Relaxed surfaces of CsLa3Ni8Ge8 (P2/c)

Miller indices refer to the conventional cell with roughly a = 21.8 Å, b = 4.2 Å, c = 8.3 Å, beta = 92.1°. A slab's termination, or an adsorbate's site, needn't be the most stable one. Unless it was free, the lattice is the bulk crystal's, which may come from another functional.

A (100) slab (4 Cs, 32 Ge, 12 La and 32 Ni atoms), relaxed in r2SCAN:
80
Lattice="8.3326 0 0 0 8.4261 0 0 0 38.1551" pbc="T T F"
Cs 0.023 0.014 8.53
Cs 4.189 4.199 8.53
Ge 2.082 5.913 10.746
Ge 6.248 6.726 10.746
Ge 2.205 1.69 10.772
Ge 6.371 2.523 10.772
Ni 5.882 0.427 11.641
Ni 1.716 3.786 11.641
Ni 8.278 5.951 11.64
Ni 4.111 6.688 11.64
Ni 0.034 1.733 11.683
Ni 4.2 2.48 11.683
Ni 5.883 4.637 11.666
Ni 1.716 8.002 11.666
Ge 3.777 0.303 12.627
Ge 7.944 3.91 12.627
Ge 3.755 4.527 12.612
Ge 7.921 8.112 12.612
La 1.768 2.128 14.19
La 5.934 2.085 14.19
La 1.755 6.341 14.183
La 5.921 6.299 14.183
Ge 3.868 0.105 15.493
Ge 8.034 4.108 15.493
Ge 3.866 4.319 15.502
Ge 8.033 8.32 15.502
Ni 1.798 0.118 16.6
Ni 7.876 1.971 16.587
Ni 3.71 2.242 16.587
Ni 5.965 4.095 16.6
Ni 1.796 4.333 16.602
Ni 7.87 6.182 16.587
Ni 3.704 6.457 16.587
Ni 5.962 8.306 16.602
Ge 5.81 2.021 17.735
Ge 1.644 2.192 17.735
Ge 5.806 6.234 17.735
Ge 1.64 6.405 17.735
La 3.758 0.001 19.077
La 7.925 0.001 19.078
La 3.758 4.213 19.078
La 7.925 4.213 19.077
Ge 5.873 2.021 20.42
Ge 1.706 2.192 20.42
Ge 5.877 6.234 20.42
Ge 1.711 6.405 20.42
Ni 1.552 0.118 21.555
Ni 3.807 1.971 21.568
Ni 7.973 2.242 21.568
Ni 5.719 4.095 21.555
Ni 1.555 4.333 21.553
Ni 3.813 6.182 21.568
Ni 7.98 6.457 21.568
Ni 5.721 8.306 21.553
Ge 7.815 0.105 22.662
Ge 3.649 4.108 22.662
Ge 7.817 4.319 22.653
Ge 3.65 8.32 22.653
La 1.583 2.128 23.965
La 5.749 2.085 23.965
La 1.596 6.341 23.972
La 5.762 6.299 23.972
Ge 7.906 0.303 25.528
Ge 3.739 3.91 25.528
Ge 7.929 4.527 25.543
Ge 3.762 8.112 25.543
Ni 5.801 0.427 26.514
Ni 3.316 1.733 26.472
Ni 7.483 2.48 26.472
Ni 1.635 3.786 26.514
Ni 5.801 4.637 26.489
Ni 3.405 5.951 26.515
Ni 7.572 6.688 26.515
Ni 1.634 8.002 26.489
Ge 1.146 1.69 27.383
Ge 5.312 2.523 27.383
Ge 1.269 5.913 27.409
Ge 5.435 6.726 27.409
Cs 3.327 0.014 29.625
Cs 7.494 4.199 29.625

A (110) slab (6 Cs, 48 Ge, 18 La and 48 Ni atoms), relaxed in r2SCAN with the first 54 atoms held:
120
Lattice="8.3326 0 0 -0.8158 22.1789 0 0 0 30.5154" pbc="T T F"
Ni 4.146 2.271 12.527
Ni 1.553 12.346 12.582
Ni 5.72 12.299 12.823
Ge 7.817 13.426 12.807
Ge 3.65 13.385 13.017
Ge 2.128 1.239 13.11
Ge -0.412 16.293 13.156
Ni 5.805 17.264 13.234
Ni -0.021 2.13 13.252
La 1.758 4.69 13.348
La 5.925 4.681 13.392
Ni 3.706 7.069 13.691
Ge 3.754 16.176 13.762
Ni 7.872 7.017 13.962
Ge 1.641 8.186 13.958
Ge 5.807 8.153 14.131
Ni 1.638 17.105 14.053
Cs 3.351 20.578 14.3
Cs 7.517 20.578 14.3
Ni 5.879 1.872 14.547
Ge 1.71 10.825 14.468
Ge 5.876 10.791 14.642
Ni -0.355 11.961 14.638
Ge 3.762 2.802 14.837
Ni 3.811 11.908 14.908
La 1.592 14.297 15.207
La 5.759 14.288 15.251
Ni 7.537 16.847 15.347
Ni 1.712 1.714 15.366
Ge 7.929 2.685 15.443
Ge 5.389 17.739 15.489
Ge 3.866 5.592 15.583
Ge 8.033 5.552 15.792
Ni 1.797 6.678 15.777
Ni 5.963 6.632 16.017
Ni 3.371 16.707 16.073
Ge 1.222 17.587 16.273
La 3.758 9.089 16.368
La 7.925 9.089 16.368
Ge 6.295 0.59 16.463
Ni 4.146 1.471 16.663
Ni 1.553 11.546 16.718
Ge 7.817 12.626 16.944
Ni 5.72 11.499 16.959
Ge 2.128 0.438 17.246
Ge 3.65 12.585 17.153
Ge -0.412 15.493 17.292
Ni -0.021 1.33 17.389
Ni 5.805 16.464 17.37
La 1.758 3.889 17.485
La 5.925 3.881 17.529
Ni 3.706 6.269 17.827
Ge 3.754 15.375 17.899
Ge 1.641 7.386 18.094
Ge 6.447 2.797 8.153
Ni 4.308 3.467 8.586
Ge 2.194 2.611 8.791
Ni 0.043 3.213 9.204
La 1.69 5.722 9.191
La 5.892 5.788 9.151
Ge 5.879 8.946 9.844
Ge 1.69 8.982 9.784
Cs -0.773 21.609 9.933
Cs 3.346 21.638 9.908
Ni 3.783 7.933 9.959
Ni 7.959 7.896 10.068
Ge 1.718 11.646 10.268
Ni 5.947 2.85 10.438
Ge 5.848 11.77 10.379
Ni -0.352 12.596 10.712
Ge 3.808 3.758 10.808
Ni 3.75 12.561 10.92
La 1.622 14.977 11.029
La 5.758 15.039 11.07
Ge 5.322 18.287 11.146
Ni 1.776 2.59 11.187
Ni 7.447 17.466 11.261
Ge 7.97 3.526 11.373
Ge 3.839 6.264 11.534
Ni 1.777 7.479 11.638
Ge 8.007 6.307 11.72
Ni 5.914 7.461 11.769
Ge 1.253 18.109 11.772
Ni 3.401 17.431 11.95
La 3.79 9.894 12.177
La 7.913 9.933 12.175
Ge 6.299 1.411 12.288
Ni 7.869 6.259 18.081
Ge 5.795 7.426 18.179
Ni 1.616 16.256 18.217
Ge 1.699 9.966 18.522
Ni 5.99 1.358 18.576
Ge 5.868 9.905 18.643
Ni -0.389 11.075 18.805
Cs 3.381 19.836 18.78
Cs 7.545 19.791 18.811
Ni 3.802 11.021 18.994
Ge 3.855 1.899 19.113
Ni 1.662 1.359 19.28
La 5.844 13.361 19.449
La 1.615 13.385 19.493
Ni 7.54 15.972 19.514
Ge 7.875 2.179 19.564
Ge 5.358 16.811 19.623
Ni 1.688 5.81 19.702
Ge 3.795 4.862 19.823
Ni 5.874 5.86 19.81
Ge 7.948 4.785 19.957
Ni 3.389 15.711 20.229
La 7.933 8.227 20.484
La 3.743 8.267 20.484
Ge 1.226 16.593 20.502
Ni 1.688 10.726 20.657
Ni 5.832 10.651 20.775
Ge -0.416 11.531 21.191
Ge 3.764 11.58 21.321
Ni 5.706 15.305 21.299
Ge -0.483 14.687 21.636
Ge 3.864 14.117 21.934
Ni 1.735 14.96 22.007

A (110) slab (10 Cs, 80 Ge, 30 La and 80 Ni atoms), relaxed in r2SCAN with the first 55 atoms held:
200
Lattice="8.3326 0 0 -0.8158 22.1789 0 0 0 38.7881" pbc="T T F"
Ni 4.146 1.471 16.663
Ni 1.553 11.546 16.718
Ge 7.817 12.626 16.944
Ni 5.72 11.499 16.959
Ge 2.128 0.438 17.246
Ge 3.65 12.585 17.153
Ge -0.412 15.493 17.292
Ni -0.021 1.33 17.389
Ni 5.805 16.464 17.37
La 1.758 3.889 17.485
La 5.925 3.881 17.529
Ni 3.706 6.269 17.827
Ge 3.754 15.375 17.899
Ni 7.872 6.216 18.098
Ge 1.641 7.386 18.094
Ni 1.638 16.305 18.189
Ge 5.807 7.353 18.267
Cs 3.351 19.778 18.436
Cs 7.517 19.778 18.436
Ge 1.71 10.025 18.605
Ni 5.879 1.072 18.683
Ge 5.876 9.991 18.778
Ni -0.355 11.161 18.774
Ge 3.762 2.002 18.973
Ni 3.811 11.108 19.045
La 1.592 13.496 19.343
La 5.759 13.488 19.388
Ni 1.712 0.914 19.502
Ni 7.537 16.047 19.483
Ge 7.929 1.884 19.58
Ge 5.389 16.939 19.626
Ge 3.866 4.792 19.719
Ge 8.033 4.752 19.928
Ni 1.797 5.878 19.913
Ni 5.963 5.831 20.154
Ni 3.371 15.907 20.209
Ge 1.222 16.787 20.409
La 3.758 8.288 20.504
La 7.925 8.288 20.504
Ge 5.479 21.969 20.599
Ni 4.146 0.67 20.8
Ni 1.553 10.745 20.855
Ni 5.72 10.699 21.095
Ge 7.817 11.825 21.08
Ge 3.65 11.785 21.289
Ge -0.412 14.692 21.429
Ge 1.312 21.817 21.383
Ni 8.312 0.53 21.525
Ni 5.805 15.663 21.506
La 1.758 3.089 21.621
La 5.925 3.081 21.665
Ni 3.706 5.469 21.964
Ge 3.754 14.575 22.035
Ni 7.872 5.416 22.235
Ge 1.641 6.586 22.231
Ge 6.417 2.856 8.155
Ni 4.281 3.541 8.603
Ge 2.158 2.688 8.729
Ni 0.017 3.282 9.202
La 1.681 5.775 9.228
La 5.882 5.85 9.18
Ge 1.681 9.016 9.784
Ge 5.868 9.01 9.822
Cs -0.771 21.685 9.842
Cs 3.363 21.752 9.777
Ni 3.777 7.97 10.001
Ni 7.947 7.93 10.081
Ge 1.676 11.692 10.296
Ge 5.817 11.719 10.342
Ni 5.938 2.92 10.438
Ge 3.805 3.85 10.825
Ni -0.418 12.583 10.872
Ni 3.735 12.589 10.974
La 1.663 14.945 11.036
La 5.77 14.946 11
Ni 1.78 2.661 11.128
Ge 5.341 18.197 11.122
Ni 7.464 17.333 11.283
Ge 7.971 3.568 11.388
Ge 3.824 6.324 11.632
Ni 1.765 7.519 11.64
Ge 1.269 18.065 11.647
Ni 5.903 7.501 11.701
Ge 7.998 6.368 11.79
Ni 3.401 17.34 11.897
Ge 6.298 1.422 12.229
La 3.777 9.909 12.198
La 7.921 9.949 12.202
Ni 4.159 2.314 12.49
Ni 1.574 12.368 12.579
Ni 5.777 12.363 12.668
Ge 2.129 1.291 13.004
Ge -0.478 13.508 12.983
Ge 3.676 13.391 13.131
Ni -0.026 2.095 13.236
Ge -0.439 16.115 13.174
Ni 5.763 17.118 13.176
La 1.74 4.7 13.408
La 5.932 4.688 13.441
Ni 3.722 7.09 13.839
Ge 3.715 16.143 13.778
Ni 1.578 17.078 13.896
Ge 1.644 8.196 13.971
Ni 7.888 7.072 14.067
Ge 5.831 8.177 14.052
Cs 3.336 20.522 14.109
Cs 7.527 20.49 14.091
Ni 5.877 1.844 14.496
Ge 1.736 10.837 14.47
Ge 5.889 10.839 14.589
Ni -0.323 11.938 14.7
Ge 3.762 2.757 14.806
Ni 3.83 11.865 14.956
Ni 1.719 1.686 15.327
La 1.617 14.296 15.254
La 5.75 14.285 15.288
Ni 7.531 16.817 15.322
Ge 7.926 2.637 15.424
Ge 5.387 17.707 15.428
Ge 3.857 5.561 15.621
Ge 8.025 5.57 15.827
Ni 1.802 6.685 15.798
Ni 5.934 6.662 15.973
Ni 3.378 16.72 16.086
Ge 1.227 17.547 16.184
Ge 6.294 0.588 16.441
La 3.771 9.088 16.368
La 7.921 9.115 16.375
Ge 5.808 6.571 22.346
Ni 1.632 15.51 22.365
Ge 1.706 9.257 22.703
Cs 3.328 18.968 22.667
Cs 7.535 18.973 22.663
Ni 5.889 0.287 22.822
Ge 5.864 9.181 22.84
Ni -0.381 10.361 22.956
Ge 3.766 1.172 23.13
Ni 3.809 10.323 23.179
La 1.593 12.712 23.504
La 5.783 12.692 23.544
Ni 7.552 15.249 23.637
Ni 1.72 0.135 23.674
Ge 7.936 1.125 23.722
Ge 5.387 16.116 23.782
Ge 3.828 3.992 23.906
Ni 1.746 5.049 23.986
Ge 8.016 3.883 24.055
Ni 5.962 5.024 24.127
Ni 3.373 15.088 24.379
La 3.746 7.495 24.534
La 7.937 7.511 24.537
Ge 1.223 15.964 24.641
Ge 5.491 21.224 24.76
Ni 1.616 9.981 24.917
Ni 3.316 22.036 24.989
Ni 5.743 9.942 25.066
Ge 7.873 10.982 25.285
Ge 3.68 11.017 25.44
Ge -0.408 13.891 25.616
Ni 5.798 14.818 25.649
Ge 1.282 21.058 25.614
Ni 7.459 22.019 25.716
La 5.817 2.327 25.893
La 1.748 2.275 25.951
Ni 3.739 4.715 26.205
Ge 1.65 5.844 26.238
Ge 3.746 13.695 26.179
Ni 7.889 4.688 26.31
Ge 5.824 5.857 26.311
Ni 1.63 14.619 26.547
Ge 1.701 8.391 26.718
Ge 5.856 8.342 26.785
Ni 5.159 21.961 26.889
Ni 7.938 9.424 27.14
Cs 3.346 18.196 27.148
Cs 7.516 18.171 27.104
Ni 3.797 9.415 27.239
Ge 3.828 0.212 27.45
Ni 0.788 21.976 27.64
La 5.865 11.737 27.719
La 1.619 11.747 27.799
Ni 7.558 14.342 27.841
Ge 7.826 0.662 27.906
Ge 5.367 15.159 27.911
Ni 1.654 4.345 27.958
Ni 5.838 4.374 28.038
Ge 7.905 3.295 28.243
Ge 3.76 3.375 28.188
Ni 3.402 14.064 28.52
La 3.749 6.693 28.704
La 7.935 6.654 28.697
Ge 1.245 14.958 28.83
Ni 1.694 9.092 28.891
Ni 5.853 9.036 28.956
Ge 7.924 9.916 29.48
Ge 3.784 9.933 29.569
Ni 5.718 13.664 29.601
Ge -0.477 13.029 29.954
Ge 3.88 12.463 30.223
Ni 1.749 13.307 30.312

A (41-2) slab (8 Cs, 64 Ge, 24 La and 64 Ni atoms), relaxed in r2SCAN with the first 70 atoms held:
160
Lattice="11.8504 0 0 -0.7058 24.5185 0 0 0 26.7383" pbc="T T F"
Ge -0.233 12.074 11.403
Ni 7.671 2.27 11.533
Ge 5.567 12.131 11.513
Ge 5.789 17.898 11.519
La 2.75 5.211 11.71
La 8.643 5.225 11.738
Ni 3.903 2.403 11.807
Ni 4.202 7.942 11.764
Ni 1.351 8.016 11.878
Ni 9.931 8.032 11.936
Ge 11.275 18.098 11.904
Ni 1.221 2.508 11.995
Ni 7.102 8.095 12.031
La 2.643 10.898 12.054
La 8.568 10.898 12.054
Ni 10.034 13.7 12.076
Ni 4.065 19.287 12.113
Cs 2.29 23.157 12.054
Cs 8.215 23.157 12.054
Ge 5.861 3.698 12.203
Ni 3.935 13.78 12.229
Ni 7.205 13.764 12.171
Ni 1.084 13.853 12.344
Ni 1.382 19.393 12.301
La 2.535 16.584 12.397
La 8.492 16.57 12.369
Ge 11.347 3.897 12.589
Ge 11.569 9.664 12.594
Ni 9.465 19.526 12.574
Ge 5.518 9.721 12.705
Ni 6.714 19.662 12.822
Ge 5.572 15.371 12.904
Ge 11.346 15.439 13.037
Ge -0.421 20.738 12.953
Ge 9.203 2.161 13.286
Ge 4.937 20.996 13.452
Ge 2.794 7.717 13.702
Ge 2.711 2.419 13.785
Ge 8.568 7.786 13.835
Ni 7.426 3.495 13.917
Ge 8.622 13.435 14.034
Ge 2.571 13.492 14.144
Ge 2.793 19.26 14.15
Ni 4.676 3.631 14.164
La 11.605 6.572 14.341
Ni 0.907 3.764 14.438
La 5.648 6.587 14.369
Ni 1.206 9.304 14.395
Ni 10.206 9.377 14.509
Ge 8.279 19.459 14.535
Ni 10.075 3.87 14.626
Ni 6.935 9.393 14.567
Cs 0 0 14.685
Cs 5.925 0 14.685
Ni 4.106 9.456 14.662
La -0.353 12.259 14.685
La 5.572 12.259 14.685
Ni 7.039 15.062 14.707
Ni 1.069 20.648 14.744
Ge 2.865 5.059 14.834
Ni 4.21 15.125 14.802
Ni 0.939 15.141 14.86
Ni 10.237 20.754 14.932
Ni 9.939 15.214 14.975
La -0.46 17.946 15.028
La 5.497 17.932 15
Ge 8.351 5.259 15.22
Ge 8.573 11.026 15.225
Ni 6.469 20.887 15.205
Ge 2.523 11.083 15.336
Ge 10.699 17.725 8.241
Ge 8.711 4.965 8.395
Ge 8.744 0.227 8.516
Ge 2.702 4.934 8.481
Ge 2.717 10.72 8.716
Ni 1.277 1.129 8.793
Ge 8.539 10.706 8.779
Ge 8.651 16.355 8.849
Ni 10.738 1.147 9.001
La 5.701 3.755 8.965
La 11.658 3.86 8.958
Cs 11.046 21.51 9.034
Cs 5.3 21.609 8.976
Ge 2.465 16.636 9.11
Ni 6.851 1.172 9.314
Ni 7.316 6.538 9.403
La 5.638 9.535 9.37
La 11.537 9.462 9.424
Ni 4.432 1.352 9.451
Ge 8.811 2.582 9.489
Ni 4.044 6.558 9.493
Ni 1.493 6.58 9.622
Ni 9.82 6.614 9.621
Ni 7.084 17.79 9.625
La -0.327 14.953 9.653
La 5.499 15.103 9.678
Ni 1.389 12.292 9.774
Ni 4.386 17.814 9.768
Ge 2.574 2.634 9.898
Ni 7.26 12.324 9.904
Ni 9.858 12.277 9.861
Ni 3.902 12.378 9.905
Ni 0.497 17.821 9.889
Ge 2.744 8.482 9.994
Ge 8.489 8.452 10.092
Ni 9.686 18.215 10.235
Ge 8.572 14.188 10.297
Ge 2.524 19.097 10.278
Ge 2.535 14.205 10.416
Ge 0.284 0.743 10.773
Ge 7.923 19.585 10.814
Ge 5.743 6.35 11.061
Ge 11.572 6.434 11.111
Ge 5.724 0.999 11.281
Ni 10.381 2.223 11.279
Ni 3.76 20.934 15.46
Ge 8.417 22.157 15.457
Ge 2.568 16.723 15.627
Ge 8.397 16.807 15.677
Ge 6.218 3.571 15.924
Ge 2.005 22.414 15.965
Ge -0.245 8.952 16.323
Ge 5.568 8.968 16.442
Ge 11.616 4.059 16.461
Ni 4.454 4.942 16.503
Ge 5.651 14.705 16.647
Ge 11.396 14.675 16.744
Ni 1.792 5.336 16.849
Ni 6.88 10.833 16.835
Ni 10.238 10.779 16.833
Ge -0.284 20.523 16.84
Ni 4.283 10.88 16.877
Ni 9.755 5.343 16.971
Ni 0.901 10.865 16.964
Ni 7.057 5.367 17.114
La 8.641 8.054 17.06
La 2.617 8.204 17.085
Ni 4.321 16.543 17.118
Ni 0.797 16.577 17.117
Ni 10.096 16.599 17.246
Ge 5.329 20.575 17.25
La 2.603 13.695 17.314
Ni 6.824 16.619 17.336
Ni 9.708 21.805 17.288
La 8.503 13.622 17.369
Ni 7.289 21.985 17.424
Ge -0.175 6.521 17.629
Cs 3.094 1.647 17.704
Ni 3.402 22.01 17.738
Cs 8.841 1.548 17.763
La 2.482 19.297 17.78
La 8.439 19.402 17.774
Ge 5.489 6.802 17.889
Ni 1.013 22.028 17.946
Ge 11.424 12.437 18.023
Ge 5.601 12.451 17.959
Ge 5.396 22.93 18.222
Ge -0.412 18.223 18.257
Ge 5.43 18.191 18.343
Ge 3.441 5.432 18.497

A (10-2) slab (6 Cs, 48 Ge, 18 La and 48 Ni atoms), relaxed in r2SCAN with the first 46 atoms held:
120
Lattice="4.2131 0 0 0 44.0627 0 0 0 29.04" pbc="T T F"
Ge 1.707 1.588 12.308
Ni 1.969 12.536 12.29
Ge 2.506 23.62 12.308
Ni 2.245 34.567 12.29
Ge 4.107 13.589 12.614
Ge 0.107 35.62 12.614
Ni 3.796 2.41 12.855
Ge 3.904 16.452 12.95
Ni 0.417 24.441 12.855
Ge 0.309 38.484 12.95
La 2.129 4.925 13.196
La 2.084 26.957 13.196
Ni 0.123 7.317 13.524
Ni 1.737 17.343 13.475
Ni 4.09 29.348 13.524
Ni 2.476 39.375 13.475
Ge 2.195 8.415 13.852
Ge 2.018 30.446 13.852
Cs 0 20.764 14.022
Cs 0 42.795 14.022
Ge 2.195 11.082 14.192
Ge 2.018 33.113 14.192
Ni 0.123 12.18 14.519
Ni 4.09 34.211 14.519
Ni 1.737 2.154 14.569
Ni 2.476 24.185 14.569
La 2.129 14.571 14.848
La 2.084 36.603 14.848
Ge 3.904 3.044 15.094
Ge 0.309 25.076 15.094
Ni 3.796 17.087 15.189
Ni 0.417 39.119 15.189
Ge 4.107 5.908 15.429
Ge 0.107 27.939 15.429
Ge 1.707 17.909 15.736
Ge 2.506 39.94 15.736
Ni 1.969 6.961 15.754
Ni 2.245 28.993 15.754
La 0 9.432 16.081
La 0 31.463 16.081
Ge 2.506 0.955 16.426
Ni 2.245 11.902 16.407
Ge 1.707 22.986 16.426
Ni 1.969 33.933 16.407
Ge 0.107 12.955 16.732
Ge 4.107 34.987 16.732
Ge 2.421 2.768 8.128
Ge 1.792 24.799 8.128
Ni 0.305 3.28 8.811
Ni 3.908 25.312 8.811
Ge 0.328 17.012 8.882
Ge 3.886 39.044 8.882
La 2.069 5.791 9.043
La 2.144 27.822 9.043
Ni 2.45 17.626 9.522
Ni 1.763 39.657 9.522
Ge 2.083 9.049 9.587
Cs 0.105 21.493 9.572
Ge 2.13 31.081 9.587
Cs 4.108 43.525 9.572
Ni 4.191 8.023 9.784
Ni 0.022 30.054 9.784
Ge 2.068 11.748 10.018
Ge 2.145 33.779 10.018
Ni 2.403 2.938 10.452
La 2.216 15.082 10.482
Ni 1.81 24.969 10.452
La 1.997 37.113 10.482
Ni 4.168 12.616 10.551
Ni 0.045 34.647 10.551
Ge 0.25 3.759 11.027
Ge 3.963 25.79 11.027
Ni 0.399 17.707 11.09
Ni 3.814 39.738 11.09
Ge 0.01 6.421 11.401
Ge 4.203 28.453 11.401
Ni 2.112 7.62 11.527
Ni 2.101 29.651 11.527
Ge 2.489 18.534 11.617
Ge 1.724 40.566 11.617
La 4.211 10.071 11.894
La 0.002 32.103 11.894
Ni 0.397 1.773 16.984
Ge 0.247 15.72 17.033
Ni 3.816 23.805 16.984
Ge 3.966 37.751 17.033
La 2.183 4.293 17.425
La 2.03 26.324 17.425
Ni 2.405 16.589 17.575
Ni 1.808 38.621 17.575
Ni 0.057 6.689 17.738
Ni 4.156 28.72 17.738
Ge 2.147 7.849 17.885
Ge 2.066 29.88 17.885
Ge 2.055 10.396 18.233
Ge 2.158 32.428 18.233
Cs 4.154 20.102 18.482
Cs 0.059 42.133 18.482
Ni 2.426 1.814 18.558
Ni 4.137 11.455 18.614
Ni 1.787 23.845 18.558
Ni 0.076 33.486 18.614
Ge 0.292 2.478 19.239
La 2.083 13.838 19.158
Ni 0.293 16.45 19.191
Ge 3.922 24.51 19.239
La 2.13 35.87 19.158
Ni 3.92 38.481 19.191
Ni 2.259 6.284 19.528
Ni 1.954 28.315 19.528
Ge 0.151 5.284 19.708
Ge 4.062 27.315 19.708
Ge 2.406 16.941 19.87
Ge 1.807 38.972 19.87
La 0.024 8.647 20.176
La 4.189 30.679 20.176
Ni 2.04 11.154 20.369
Ni 2.173 33.186 20.369
Ge 4.146 11.9 20.918
Ge 0.067 33.931 20.918

A (412) slab (8 Cs, 64 Ge, 24 La and 64 Ni atoms), relaxed in r2SCAN with the first 67 atoms held:
160
Lattice="11.8504 0 0 -0.4414 25.0729 0 0 0 26.6939" pbc="T T F"
Ni 4.043 6.698 11.609
La 5.497 9.48 11.604
La 11.39 9.464 11.632
Ni 9.465 12.382 11.624
Ni 1.214 6.652 11.714
Ni 4.069 0.894 11.751
La 5.506 3.725 11.817
La 11.431 3.725 11.817
Ni 9.794 6.612 11.759
Cs 5.285 16.261 11.817
Cs 11.211 16.261 11.817
Ni 3.857 20.274 11.76
Ni 1.219 0.838 11.875
Ni 9.798 0.798 11.92
Ni 6.943 6.556 11.882
Ni 6.714 12.249 11.873
Ni 6.969 0.752 12.024
Ni 1.106 20.14 12.009
La 5.074 23.043 12.029
La 11.031 23.059 12.002
Ge 2.793 10.915 12.257
Ni 9.189 19.983 12.27
Ge 2.631 4.91 12.45
Ni 6.506 19.883 12.461
Ge 8.43 4.849 12.558
Ge 8.279 10.7 12.634
Ge 2.221 24.218 12.616
Ge 7.995 24.143 12.746
Ge 11.43 12.723 12.848
Ge 2.638 18.609 12.871
Ge 4.937 12.445 13.336
Ge 7.996 18.331 13.358
Ge 11.431 6.911 13.461
Ge 11.437 1.132 13.648
Ge 5.355 6.837 13.591
Ge 11.146 20.354 13.572
Ni 1.069 11.171 13.746
Ge 5.386 1.071 13.756
Ni 10.237 11.071 13.937
Ge 4.782 20.139 13.95
Ni 1.047 5.229 14.182
La 2.501 8.011 14.177
La 8.394 7.995 14.205
Ni 6.469 10.914 14.197
Ni 6.798 5.143 14.332
Ni 10.069 5.184 14.287
Ni 0.861 18.805 14.333
Ni 0.632 24.498 14.324
La 2.511 2.256 14.39
La 8.436 2.256 14.39
Ni 3.719 10.78 14.446
Cs 2.29 14.793 14.39
Cs 8.215 14.793 14.39
Ni 9.632 24.442 14.448
Ni 3.947 5.087 14.455
Ni 6.361 24.402 14.493
Ni 9.961 18.672 14.582
La 2.079 21.575 14.602
La 8.036 21.59 14.575
Ni 3.532 24.357 14.597
Ge 11.648 9.447 14.83
Ni 6.193 18.514 14.843
Ge 11.485 3.442 15.023
Ni 3.51 18.414 15.034
Ge 5.435 3.38 15.131
Ge 5.284 9.232 15.207
Ge 11.076 22.749 15.188
Ge 10.892 15.24 8.237
Ge 5.608 9.792 8.303
Ge 11.386 9.784 8.387
Ge 5.564 4.067 8.508
Ge 11.386 3.997 8.556
Ge 5.218 23.504 8.573
Cs 8.348 18.081 8.716
Ge 10.928 23.215 8.719
Ni 7.147 13.559 8.8
Cs 2.101 18.315 8.843
La 8.547 10.961 8.883
Ni 4.48 13.658 8.93
La 2.476 11.06 8.993
La 8.505 5.241 9.186
La 2.529 5.256 9.237
Ni 6.884 8.117 9.344
Ni 9.701 13.695 9.331
Ni 0.503 13.938 9.294
La 8.121 24.643 9.335
Ni 4.373 8.182 9.396
Ni 6.775 21.968 9.358
La 2.131 24.632 9.411
Ni 6.878 2.4 9.501
Ni 10.075 8.132 9.479
Ni 0.736 8.172 9.509
Ni 10.091 2.322 9.623
Ni 0.757 2.352 9.634
Ni 4.364 2.403 9.573
Ge 5.737 11.978 9.663
Ni 4.203 21.799 9.679
Ni 9.588 21.628 9.85
Ge 5.586 6.244 9.884
Ni 0.279 21.666 9.907
Ge 5.617 0.499 10.036
Ge 11.396 6.246 10.015
Ge 11.27 12.133 10.054
Ge 2.603 14.171 10.103
Ge 11.422 0.455 10.178
Ge 5.663 20.146 10.284
Ge 7.985 13.969 10.826
Ge 10.947 19.92 10.755
Ge 2.584 8.393 10.856
Ge 2.575 2.603 11.029
Ge 2.29 21.868 10.967
Ge 8.388 8.318 11.052
Ge 8.413 2.548 11.192
Ni 4.055 12.604 11.162
Ni 1.418 12.546 11.351
Ge 7.854 21.638 11.359
Ge 11.419 17.057 15.32
Ge 4.991 22.656 15.344
Ge 8.467 11.157 15.442
Ge 1.91 10.909 15.93
Ge 8.438 5.54 16.027
Ge 5.014 16.918 16.113
Ge 2.415 5.488 16.17
Ge 8.178 18.961 16.166
Ge 8.031 24.815 16.193
Ni 9.841 9.449 16.26
Ge 1.991 24.79 16.332
Ni 7.286 9.491 16.495
Ni 3.67 3.573 16.624
Ni 7.246 3.637 16.56
Ni 9.773 3.677 16.568
Ge 1.841 18.975 16.569
Ni 1.161 3.585 16.722
Ni 3.416 9.314 16.711
Ni 6.841 22.886 16.687
Ni 9.358 22.941 16.724
La 5.429 6.38 16.795
Ni 0.84 9.045 16.826
Ni 3.209 22.847 16.806
La 11.305 6.384 16.882
Ni 7.123 17.126 16.89
Ni 9.762 17.403 16.866
Ni 0.72 22.896 16.906
La 5.486 0.73 16.968
La 11.37 0.751 17.016
Ni 3.028 17.144 17.174
La 5.118 20.011 17.203
La 10.894 20.133 17.348
Ni 0.433 17.295 17.376
Ge 8.605 7.899 17.526
Ge 8.483 1.998 17.635
Cs 5.19 13.424 17.582
Ge 2.471 1.91 17.69
Ge 2.346 7.517 17.682
Ge 5.399 9.708 17.735
Cs 11.026 12.787 17.796
Ge 8.051 21.288 17.82
Ge 2.012 21.204 17.899
Ge 8.592 15.854 17.971
Ge 1.751 15.671 18.175
